Relaxed point defects in Ca2GeO4 (Pnma)

Each is one defect in a periodic cell, named by the atoms that it adds and removes. Nearby atoms may have rearranged, and its site needn't be the most stable one. Unless it was free, the lattice is the bulk crystal's, which may come from another functional.

One interstitial Cd atom (Ca32CdGe16O64, charge +2), relaxed in r2SCAN:
113
Lattice="0 -6.7777 -10.4765 0 6.7777 -10.4765 11.3875 -6.7777 0" pbc="T T T"
Ca 11.363 -6.764 -20.942
O 1.857 -0.358 -19.531
Ge 1.064 -1.731 -18.703
Ca 5.686 -3.34 -18.344
Ge 10.267 -5.129 -18.006
O 0.539 1.505 -17.365
O 9.457 -3.692 -17.284
O 9.453 -6.497 -17.201
O 6.807 -1.646 -17.126
O 3.803 -3.613 -16.876
O 1.04 -1.707 -16.945
O 3.799 0.284 -16.908
O 6.202 -5.035 -16.841
Ge 4.573 -5.004 -16.087
Ca 3.16 -1.676 -15.767
Ca 11.305 -6.839 -15.728
Ca 8.09 -5.309 -15.73
Ge 6.819 -1.652 -15.374
Cd 9.874 -2.998 -15.323
O 7.713 -3.062 -14.657
O 7.563 -7.128 -14.558
O 5.198 -1.745 -14.631
O 10.309 -5.045 -14.535
O 4.636 -5.084 -14.33
O 1.817 -0.233 -14.258
O 10.832 -8.483 -14.205
O 1.881 -3.06 -14.234
Ge 1.081 -1.664 -13.459
Ca 5.689 -6.798 -13.088
Ca 2.503 -5.036 -13.122
Ca 5.705 -3.403 -13.104
Ca 5.634 -0.018 -13.094
Ca 8.863 -8.491 -13.025
Ca 2.508 1.66 -13.013
Ca 8.797 -1.549 -12.844
Ge 10.265 -5.071 -12.748
O 9.492 -6.474 -11.982
O 0.539 -5.062 -11.964
O 9.488 -3.641 -12.015
O 0.497 1.714 -11.986
O 9.524 -10.422 -11.935
O 6.722 -8.488 -11.888
O 6.69 -1.699 -11.853
O 1.055 -1.668 -11.699
O 1.022 5.105 -11.672
O 3.816 -6.482 -11.623
O 6.246 -5.091 -11.63
O 3.852 -3.663 -11.631
O 3.814 0.276 -11.583
O 6.221 1.661 -11.602
O 3.825 3.086 -11.591
Ge 4.623 -5.082 -10.867
Ge 4.609 1.685 -10.812
Ca 11.378 -10.147 -10.468
Ca 3.173 -8.491 -10.53
Ca 11.373 -6.762 -10.476
Ca 11.348 -3.381 -10.475
Ca 3.171 -1.7 -10.526
Ca 8.19 -5.068 -10.438
Ca 8.179 1.722 -10.427
Ge 6.759 -8.456 -10.134
Ge 6.735 -1.69 -10.089
O 5.141 -8.423 -9.353
O 7.558 -7.047 -9.37
O 10.285 -11.843 -9.273
O 7.54 -9.855 -9.346
O 10.293 -5.082 -9.256
O 7.498 -3.112 -9.321
O 5.111 -1.67 -9.326
O 7.544 -0.292 -9.336
O 4.668 -5.072 -9.104
O 4.644 1.719 -9.059
O 10.873 -8.453 -8.953
O 10.815 -1.691 -8.967
O 1.886 -0.284 -9.003
O 1.825 3.645 -9.023
O 1.868 -3.129 -8.94
Ge 1.117 -1.677 -8.216
Ca 2.563 -5.238 -8.127
Ca 8.865 -8.422 -7.914
Ca 5.737 -6.74 -7.861
Ca 5.683 0.036 -7.861
Ca 2.497 1.719 -7.928
Ca 5.63 -3.359 -7.847
Ca 8.84 -1.736 -7.827
Ge 10.273 -5.089 -7.496
O 0.524 1.684 -6.752
O 9.511 -6.51 -6.707
O 9.497 -3.689 -6.706
O 6.716 -1.688 -6.621
O 1.123 -1.701 -6.437
O 3.806 0.365 -6.396
O 6.16 -5.012 -6.323
O 3.609 -3.719 -6.283
Ge 4.537 -5.108 -5.584
Ca 1.425 -3.757 -5.623
Ca 0.007 0.016 -5.251
Ca 8.199 -5.083 -5.186
Ca 3.269 -1.433 -5.198
Ca 0.002 3.374 -5.232
Ge 6.79 -1.757 -4.866
O 7.568 -7.054 -4.05
O 7.555 -3.15 -4.074
O 5.164 -1.722 -4.106
O 10.327 -5.088 -4.006
O 4.552 -5.123 -3.83
O 1.844 -0.256 -3.748
O 10.808 -8.361 -3.631
O 1.962 -3.045 -3.626
Ge 1.1 -1.66 -2.938
Ca 5.667 -3.422 -2.608
Ge 10.297 -5.044 -2.247
O 9.508 -6.426 -1.431

One interstitial Cd atom (Ca32CdGe16O64), loosely relaxed in r2SCAN:
113
Lattice="0 -6.7777 -10.4765 0 6.7777 -10.4765 11.3875 -6.7777 0" pbc="T T T"
O 1.885 -0.301 -19.449
Ge 1.089 -1.71 -18.692
Ca 5.735 -3.397 -18.322
Ge 10.255 -5.172 -18.025
O 9.266 -3.842 -17.423
O 9.543 -6.59 -17.191
O 0.494 1.676 -17.246
O 6.585 -1.663 -17.079
O 3.826 -3.67 -16.859
O 1.041 -1.716 -16.934
O 3.798 0.292 -16.855
O 6.225 -5.102 -16.818
Ge 4.592 -5.073 -16.072
Ca 3.154 -1.695 -15.785
Ca 11.352 -6.818 -15.721
Ca 8.192 -5.145 -15.696
Ge 6.643 -1.661 -15.315
O 7.598 -7.087 -14.576
O 7.422 -3.124 -14.562
O 10.354 -5.044 -14.527
O 5.042 -1.685 -14.519
O 4.622 -5.084 -14.314
O 10.851 -8.494 -14.201
O 1.876 -3.103 -14.243
O 1.853 -0.275 -14.245
Ge 1.103 -1.696 -13.462
Ca 5.698 -6.769 -13.114
Ca 2.522 -5.075 -13.144
Ca 5.638 -3.386 -13.064
Ca 2.546 1.665 -13.095
Ca 8.882 -8.483 -13.041
Ca 5.643 -0.002 -13.041
Ca 8.86 -1.663 -12.918
Ge 10.294 -5.064 -12.762
O 9.532 -10.461 -11.956
O 9.536 -6.481 -11.979
O 0.546 -5.094 -12.007
O 9.506 -3.676 -11.955
O 0.541 1.718 -12.014
O 6.728 -8.468 -11.914
O 6.735 -1.702 -11.848
O 1.078 -1.693 -11.702
O 3.83 -6.507 -11.616
O 6.22 -5.081 -11.587
O 3.797 -3.691 -11.6
O 3.809 0.299 -11.569
O 6.234 1.691 -11.57
O 3.843 3.106 -11.592
O 1.199 5.089 -11.619
Ge 4.589 -5.097 -10.83
Ge 4.609 1.705 -10.802
Ca 3.215 -8.48 -10.472
Ca 0.055 -6.788 -10.494
Ca 0.033 -3.408 -10.487
Ca 3.186 -1.702 -10.515
Ca 0.041 0.019 -10.495
Ca 0.037 3.398 -10.5
Ca 8.212 -5.071 -10.449
Ca 8.221 1.693 -10.422
Ge 6.747 -8.462 -10.16
Ge 6.774 -1.701 -10.09
O 7.554 -9.858 -9.4
O 7.527 -7.045 -9.395
O 10.378 -11.921 -9.306
O 5.157 -8.476 -9.341
O 10.361 -5.049 -9.297
O 7.546 -3.118 -9.326
O 5.144 -1.696 -9.338
O 7.561 -0.291 -9.329
O 4.612 -5.081 -9.073
O 10.897 -8.471 -8.998
O 1.89 -3.113 -9.007
O 10.858 -1.699 -9.001
O 1.895 -0.29 -9
O 4.646 1.697 -9.047
O 1.871 3.658 -8.983
Ge 1.133 -1.702 -8.217
Ca 8.876 -8.419 -8.032
Ca 5.672 -6.764 -7.86
Ca 2.502 -5.099 -7.912
Ca 2.515 1.694 -7.893
Ca 5.671 -3.394 -7.845
Ca 8.88 -1.723 -7.835
Ca 5.698 -0.003 -7.843
Ge 10.296 -5.038 -7.533
O 9.444 -6.42 -6.829
O 9.55 -3.633 -6.715
O 0.529 1.67 -6.743
O 6.758 -1.709 -6.638
O 1.16 -1.723 -6.457
O 3.783 -3.685 -6.362
O 3.823 0.297 -6.383
O 6.204 -5.072 -6.343
Ge 4.575 -5.088 -5.585
Cd 9.321 -8.841 -5.308
Ca 3.257 -1.658 -5.284
Ca 8.2 -5.114 -5.214
Ca 0.376 -3.505 -5.178
Ca 11.383 -3.416 -5.228
Ca 0.047 -0.039 -5.237
Ge 6.826 -1.719 -4.88
O 7.589 -3.128 -4.095
O 5.197 -1.701 -4.125
O 7.428 -7.032 -4.036
O 10.32 -5.131 -4.025
O 4.617 -5.098 -3.827
O 1.944 -0.28 -3.763
O 2.06 -3.078 -3.692
O 10.988 -8.538 -3.532
Ge 1.254 -1.685 -2.898
Ca 5.691 -3.406 -2.629
Ge 10.294 -5.095 -2.265
O 9.521 -6.488 -1.454

One interstitial Cd atom (Ca32CdGe16O64, charge +1, atomic moments summing to 0.6 μB), loosely relaxed in r2SCAN:
113
Lattice="0 -6.7777 -10.4765 0 6.7777 -10.4765 11.3875 -6.7777 0" pbc="T T T"
O 1.865 -0.354 -19.509
Ge 1.067 -1.731 -18.695
Ca 5.725 -3.353 -18.338
Ge 10.224 -5.199 -18.036
O 9.231 -3.867 -17.412
O 0.502 1.533 -17.369
O 9.49 -6.6 -17.196
O 6.777 -1.645 -17.114
O 3.816 -3.617 -16.874
O 1.039 -1.709 -16.936
O 3.795 0.275 -16.903
O 6.206 -5.051 -16.835
Ge 4.58 -5.012 -16.084
Ca 3.163 -1.681 -15.768
Ca 11.314 -6.816 -15.719
Ca 8.123 -5.297 -15.749
Cd 9.805 -2.864 -15.449
Ge 6.808 -1.664 -15.36
O 7.573 -7.127 -14.564
O 10.293 -4.994 -14.556
O 7.645 -3.093 -14.619
O 5.178 -1.73 -14.617
O 4.633 -5.085 -14.326
O 10.838 -8.483 -14.21
O 1.883 -3.068 -14.235
O 1.832 -0.239 -14.249
Ge 1.084 -1.669 -13.463
Ca 5.701 -6.787 -13.091
Ca 2.506 -5.046 -13.127
Ca 5.708 -3.402 -13.107
Ca 5.641 -0.013 -13.095
Ca 8.872 -8.485 -13.03
Ca 2.512 1.681 -13.024
Ca 8.807 -1.565 -12.855
Ge 10.254 -5.039 -12.776
O 9.49 -6.456 -12.003
O 0.535 -5.072 -11.979
O 9.484 -3.639 -11.974
O 0.491 1.715 -12.012
O 9.53 -10.423 -11.938
O 6.731 -8.472 -11.886
O 6.684 -1.698 -11.848
O 1.048 -1.68 -11.703
O 3.825 -6.486 -11.617
O 6.244 -5.088 -11.615
O 3.848 -3.666 -11.629
O 3.821 0.285 -11.591
O 6.232 1.664 -11.596
O 3.841 3.091 -11.582
O 1.134 5.085 -11.625
Ge 4.617 -5.082 -10.858
Ge 4.618 1.685 -10.809
Ca 3.172 -1.693 -10.55
Ca 11.381 -10.165 -10.457
Ca 3.204 -8.49 -10.495
Ca 11.355 -6.763 -10.499
Ca 11.385 -3.388 -10.487
Ca 0.001 6.761 -10.497
Ca 8.2 -5.065 -10.436
Ca 8.194 1.717 -10.417
Ge 6.779 -8.442 -10.129
Ge 6.728 -1.694 -10.087
O 7.556 -9.848 -9.364
O 7.577 -7.041 -9.354
O 10.324 -11.911 -9.309
O 5.167 -8.422 -9.336
O 10.312 -5.069 -9.264
O 7.474 -3.123 -9.316
O 5.101 -1.664 -9.328
O 7.542 -0.298 -9.333
O 4.647 -5.074 -9.094
O 1.893 -0.25 -9.069
O 4.653 1.718 -9.055
O 1.888 -3.107 -8.969
O 10.827 -1.706 -8.981
O 1.84 3.641 -8.997
O 10.89 -8.45 -8.946
Ge 1.154 -1.642 -8.247
Ca 2.533 -5.216 -8.09
Ca 8.885 -8.456 -7.861
Ca 5.689 0.032 -7.855
Ca 2.497 1.706 -7.911
Ca 5.741 -6.734 -7.849
Ca 5.596 -3.354 -7.846
Ca 8.845 -1.761 -7.84
Ge 10.279 -5.082 -7.502
O 9.468 -6.473 -6.735
O 9.512 -3.676 -6.706
O 0.518 1.656 -6.736
O 6.71 -1.702 -6.624
O 1.249 -1.611 -6.483
O 3.821 0.359 -6.4
O 6.128 -4.991 -6.316
O 3.543 -3.734 -6.269
Ge 4.501 -5.101 -5.577
Ca 1.272 -3.662 -5.601
Ca 11.33 -6.845 -5.243
Ca 8.189 -5.088 -5.198
Ca 3.274 -1.442 -5.189
Ca 0.003 3.359 -5.23
Ge 6.801 -1.755 -4.868
O 7.564 -3.149 -4.074
O 5.18 -1.719 -4.1
O 7.549 -7.051 -4.048
O 10.308 -5.094 -4.011
O 4.557 -5.115 -3.822
O 1.878 -0.245 -3.747
O 2.008 -3.022 -3.622
O 10.844 -8.313 -3.462
Ge 1.146 -1.644 -2.899
Ca 5.676 -3.416 -2.604
Ge 10.288 -5.056 -2.253
O 9.488 -6.423 -1.424
